Relaxed surfaces of MgBe2S3 (Cc)

Miller indices refer to the conventional cell with roughly a = 6.3 Å, b = 11.0 Å, c = 6.2 Å, beta = 108.3°. A slab's termination, or an adsorbate's site, needn't be the most stable one. Unless it was free, the lattice is the bulk crystal's, which may come from another functional.

A (010) slab with H added as an adsorbate (8 Be, 1 H, 4 Mg and 12 S atoms, net moment 1 μB), relaxed in RPBE with the first 16 atoms held:
25
Lattice="6.2792 0 0 -1.9881 6.017 0 0 0 23.639" pbc="T T F"
S 0.04 2.461 5.871
S 1.969 5.149 6.009
Mg 6.094 0.134 6.319
Be 1.857 3.169 6.4
S 3.271 2.144 7.535
Be -0.957 2.955 7.665
Be 1.163 5.938 7.784
S -0.849 5.114 8.042
S -0.061 2.081 9.425
Mg 2.207 2.96 9.603
S 2.203 5.426 9.642
Be -1.974 5.989 9.679
Mg -0.933 2.96 11.536
S -0.937 5.426 11.497
Be 1.165 5.989 11.46
S 3.079 2.081 11.714
S 2.279 5.119 13.106
Be 2.156 2.965 13.418
Be 4.312 5.932 13.357
S 0.135 2.132 13.587
Mg 2.915 0.098 14.847
Be 5.067 3.106 14.913
S -1.208 5.131 15.132
S 3.095 2.443 15.295
H 5.054 2.349 16.212

A (010) slab with H added as an adsorbate (8 Be, 1 H, 4 Mg and 12 S atoms, net moment 1 μB), relaxed in RPBE with the first 16 atoms held:
25
Lattice="6.2792 0 0 -1.9881 6.017 0 0 0 23.639" pbc="T T F"
S 0.04 2.461 5.871
S 1.969 5.149 6.009
Mg 6.094 0.134 6.319
Be 1.857 3.169 6.4
S 3.271 2.144 7.535
Be -0.957 2.955 7.665
Be 1.163 5.938 7.784
S -0.849 5.114 8.042
S -0.061 2.081 9.425
Mg 2.207 2.96 9.603
S 2.203 5.426 9.642
Be -1.974 5.989 9.679
Mg -0.933 2.96 11.536
S -0.937 5.426 11.497
Be 1.165 5.989 11.46
S 3.079 2.081 11.714
S 2.29 5.104 13.086
Be 4.307 5.958 13.308
Be 2.189 2.926 13.471
S 0.118 2.154 13.616
Be 4.966 3.162 14.754
S -1.104 5.172 15.107
Mg 3.382 0.012 15.164
S 3.171 2.431 15.273
H 3.438 5.564 15.825

A (010) slab with H added as an adsorbate (8 Be, 1 H, 4 Mg and 12 S atoms, net moment 1 μB), relaxed in RPBE with the first 16 atoms held:
25
Lattice="6.2792 0 0 -1.9881 6.017 0 0 0 23.639" pbc="T T F"
S 0.04 2.461 5.871
S 1.969 5.149 6.009
Mg 6.094 0.134 6.319
Be 1.857 3.169 6.4
S 3.271 2.144 7.535
Be -0.957 2.955 7.665
Be 1.163 5.938 7.784
S -0.849 5.114 8.042
S -0.061 2.081 9.425
Mg 2.207 2.96 9.603
S 2.203 5.426 9.642
Be -1.974 5.989 9.679
Mg -0.933 2.96 11.536
S -0.937 5.426 11.497
Be 1.165 5.989 11.46
S 3.079 2.081 11.714
S 2.243 5.156 13.174
Be 2.09 3.007 13.313
Be 4.309 5.868 13.362
S 0.156 2.12 13.585
Mg 2.905 0.588 14.787
Be 5.249 3.08 15.007
S -1.104 5.124 15.115
H 5.411 0.865 16.427
S 4.424 1.806 16.446

A (010) slab with H added as an adsorbate (8 Be, 1 H, 4 Mg and 12 S atoms, net moment 1 μB), relaxed in RPBE with the first 16 atoms held:
25
Lattice="6.2792 0 0 -1.9881 6.017 0 0 0 23.639" pbc="T T F"
S 0.04 2.461 5.871
S 1.969 5.149 6.009
Mg 6.094 0.134 6.319
Be 1.857 3.169 6.4
S 3.271 2.144 7.535
Be -0.957 2.955 7.665
Be 1.163 5.938 7.784
S -0.849 5.114 8.042
S -0.061 2.081 9.425
Mg 2.207 2.96 9.603
S 2.203 5.426 9.642
Be -1.974 5.989 9.679
Mg -0.933 2.96 11.536
S -0.937 5.426 11.497
Be 1.165 5.989 11.46
S 3.079 2.081 11.714
S 2.251 5.141 13.186
Be 4.244 6.012 13.21
Be 2.249 2.957 13.483
S 0.158 2.116 13.602
Mg 0.479 6.001 14.789
Be 5.163 2.916 15.05
S 3.209 2.36 15.244
H 1.041 3.562 16.406
S -0.185 4.158 16.444

A (010) slab (8 Be, 4 Mg and 12 S atoms), relaxed in RPBE with the first 16 atoms held:
24
Lattice="6.2792 0 0 -1.9881 6.017 0 0 0 23.639" pbc="T T F"
S 0.04 2.461 5.871
S 1.969 5.149 6.009
Mg 6.094 0.134 6.319
Be 1.857 3.169 6.4
S 3.271 2.144 7.535
Be -0.957 2.955 7.665
Be 1.163 5.938 7.784
S -0.849 5.114 8.042
S -0.061 2.081 9.425
Mg 2.207 2.96 9.603
S 2.203 5.426 9.642
Be -1.974 5.989 9.679
Mg -0.933 2.96 11.536
S -0.937 5.426 11.497
Be 1.165 5.989 11.46
S 3.079 2.081 11.714
S 2.291 5.114 13.096
Be 4.306 5.936 13.354
Be 2.182 2.955 13.473
S 0.132 2.142 13.605
Be 4.998 3.167 14.74
Mg 2.957 0.135 14.818
S -1.167 5.147 15.129
S 3.18 2.461 15.268

A (101) slab (24 Be, 12 Mg and 36 S atoms), relaxed in r2SCAN with the first 24 atoms held:
72
Lattice="10.1066 0 0 0 10.9775 0 0 0 23.7714" pbc="T T F"
S 3.687 6.61 10.81
S 8.74 9.856 10.81
S 3.828 2.527 10.945
S 8.881 2.962 10.945
Be 2.425 0.913 10.987
Mg 7.523 0.969 10.999
Mg 2.47 4.519 10.999
Be 7.479 4.575 10.987
Be 7.511 8.157 10.958
Be 2.457 8.31 10.958
S 8.649 6.371 11.136
S 3.596 10.095 11.136
S 1.142 1.122 12.635
S 6.195 4.367 12.635
Be 4.965 2.668 12.783
Be 10.019 2.821 12.783
Be 9.987 6.402 12.812
Mg 4.978 6.458 12.824
S 1.283 8.015 12.77
S 6.336 8.451 12.77
Mg 10.031 10.008 12.824
Be 4.933 10.064 12.812
S 6.103 0.882 12.961
S 1.05 4.607 12.961
S 8.685 6.636 6.994
S 3.632 9.83 6.994
S 8.95 2.513 7.318
S 3.897 2.976 7.318
S 3.724 6.417 7.417
S 8.777 10.05 7.417
Mg 2.616 0.954 7.46
Mg 7.67 4.535 7.46
Be 7.892 0.866 7.778
Be 2.839 4.622 7.778
Be 2.76 8.2 7.751
Be 7.813 8.266 7.751
S 6.221 1.072 8.934
S 1.168 4.417 8.934
Mg 9.974 6.459 9.032
Mg 4.921 10.007 9.032
Be 10.041 2.68 9.108
Be 4.988 2.809 9.108
Be 4.97 6.396 9.126
Be 10.023 10.07 9.126
S 6.34 8.047 9.187
S 1.286 8.419 9.187
S 1.082 0.892 9.31
S 6.135 4.596 9.31
S 8.815 2.557 14.531
S 3.762 2.932 14.531
S 8.72 6.596 14.471
S 3.666 9.87 14.471
Be 2.392 8.2 14.624
Be 7.446 8.266 14.624
Mg 2.409 0.935 14.711
Be 7.405 0.943 14.709
Be 2.351 4.546 14.709
Mg 7.462 4.553 14.711
S 3.51 6.37 14.831
S 8.563 10.096 14.831
Be 0.158 2.597 15.984
Be 5.211 2.892 15.984
Be 5.161 6.331 16.057
Be 0.107 10.135 16.057
Mg 0.246 6.417 16.19
Mg 5.299 10.05 16.19
S 6.338 7.945 16.394
S 1.285 8.521 16.394
S 6.265 1.224 16.455
S 1.212 4.265 16.455
S 0.954 0.883 16.649
S 6.007 4.606 16.649

A (010) slab (8 Be, 4 Mg and 12 S atoms), relaxed in r2SCAN:
24
Lattice="6.2034 0 0 -1.9684 5.9469 0 0 0 23.5335" pbc="T T F"
S 0.03 2.424 7.119
S 1.947 5.099 7.255
Mg 6.05 0.111 7.519
Be 1.832 3.133 7.631
S 3.221 2.123 8.776
Be -0.955 2.917 8.898
Be 1.145 5.878 9.016
S -0.848 5.057 9.262
S -0.06 2.062 10.638
Mg 2.177 2.929 10.818
S 2.168 5.36 10.85
Be -1.959 5.92 10.884
Be 1.143 5.92 12.649
Mg -0.925 2.929 12.716
S -0.933 5.36 12.683
S 3.042 2.062 12.895
S 2.254 5.057 14.272
Be 4.247 5.878 14.518
Be 2.146 2.917 14.636
S 0.12 2.123 14.758
Be 4.933 3.133 15.903
Mg 2.948 0.111 16.015
S -1.154 5.099 16.278
S 3.132 2.424 16.415

A (33-1) slab (24 Be, 12 Mg and 36 S atoms), relaxed in r2SCAN with the first 24 atoms held:
72
Lattice="6.3195 0 0 -0.2064 17.6713 0 0 0 23.7703" pbc="T T F"
S 4.07 2.223 10.819
S 6.085 5.168 10.786
Be 3.988 0.084 10.943
Be 6.058 3.029 10.942
Be 1.724 5.979 10.942
Mg 3.822 8.884 10.941
S 3.628 11.273 10.925
S 1.528 8.136 10.955
Mg 5.989 11.83 10.995
Be 1.753 14.816 11.018
S 6.059 14.222 11.13
S 1.803 16.976 11.171
S 2.897 14.041 12.632
S 4.913 16.986 12.6
S 2.662 5.419 12.739
Be 0.757 0.126 12.755
S 0.562 2.283 12.768
Mg 2.856 3.031 12.754
Mg 5.023 5.977 12.809
Be 0.787 8.963 12.831
Be 2.816 11.901 12.756
Be 4.885 14.847 12.755
S 5.093 8.369 12.944
S 0.837 11.123 12.984
S 5.727 5.368 7.149
S 6.052 13.86 7.134
S 1.672 16.751 7.147
S 3.509 2.153 7.31
S 1.912 8.417 7.372
S 3.914 11.176 7.495
Mg 5.66 3.084 7.63
Mg 1.609 6.1 7.589
Be 3.479 0.171 7.728
Be 1.418 14.812 7.711
Be 3.713 9.181 7.828
Be 5.765 11.961 7.765
Be 4.974 5.935 9.014
S 5.06 8.118 8.97
S 0.766 11.022 9.002
Mg 4.833 14.708 9.041
Be 0.754 8.896 9.052
Be 2.718 11.857 9.105
S 4.591 17.1 9.098
Mg 0.626 17.649 9.141
Be 2.901 2.98 9.169
S 2.541 13.98 9.193
S 0.887 2.374 9.32
S 2.98 5.16 9.319
S 1.91 8.191 14.446
S 3.961 11.11 14.454
S 5.788 14.073 14.539
S 1.585 17.261 14.502
Be 1.819 6.066 14.599
Be 3.914 8.949 14.607
Mg 4.138 0.121 14.713
Be 6.122 3.128 14.704
Be 5.949 11.905 14.66
Mg 1.759 14.869 14.665
S 4.108 2.514 14.79
S 6.14 5.267 14.824
Be 2.658 3.346 15.935
Be 4.64 6.179 15.933
Be 0.669 0.398 15.969
Be 4.791 15.088 16.04
Mg 0.43 9.141 16.078
Mg 2.713 12.119 16.249
S 0.899 2.395 16.337
S 2.841 5.328 16.285
S 4.646 8.14 16.412
S 0.451 11.446 16.534
S 5.191 17.006 16.614
S 3.021 14.414 16.682

A (22-1) slab (16 Be, 8 Mg and 24 S atoms), relaxed in r2SCAN with the first 20 atoms held:
48
Lattice="6.3195 0 0 -1.1725 11.9562 0 0 0 24.7561" pbc="T T F"
S 4.07 2.519 10.319
Be -0.262 3.333 10.318
Be 3.988 0.423 10.766
S 0.837 11.644 11.109
Be 0.787 9.486 11.285
S 5.093 8.915 11.487
S 2.662 5.969 11.731
Mg 5.023 6.531 11.716
Mg 2.856 3.61 12.109
S 0.562 2.873 12.236
S 3.946 11.87 12.52
Be 0.757 0.739 12.55
S 1.931 8.964 12.998
Be 3.919 9.779 12.998
Be 1.849 6.868 13.446
S -0.129 6.133 13.789
Be -0.179 3.975 13.965
S 4.127 3.405 14.167
S 1.695 0.458 14.411
Mg 4.056 1.02 14.396
S 0.564 10.714 7.107
S 4.975 7.893 7.587
Be 2.261 11.011 7.858
Be 0.333 8.87 8.023
S 2.911 5.288 8.346
Be 4.748 6.095 8.514
S 0.892 2.579 8.685
Mg 0.928 0.251 8.986
Be 2.695 3.387 9.023
S 3.7 11.444 9.013
Mg 3.887 9.001 9.445
S 1.551 8.373 9.559
S -0.223 5.412 9.858
Be 1.755 6.217 9.87
S 4.859 9.314 14.828
S 3.041 6.412 15.029
Mg 0.865 9.969 15.076
Be 5.042 7.198 15.289
Be 0.505 1.433 15.718
S 0.786 3.471 15.747
Be 2.816 4.431 15.764
Be 3.808 10.404 16.25
S 5.23 0.483 16.455
S 2.196 9.6 17.048
S -0.348 7.046 17.126
Mg 5.452 4.76 17.198
Mg 2.112 7.08 17.161
S 3.155 4.653 17.757
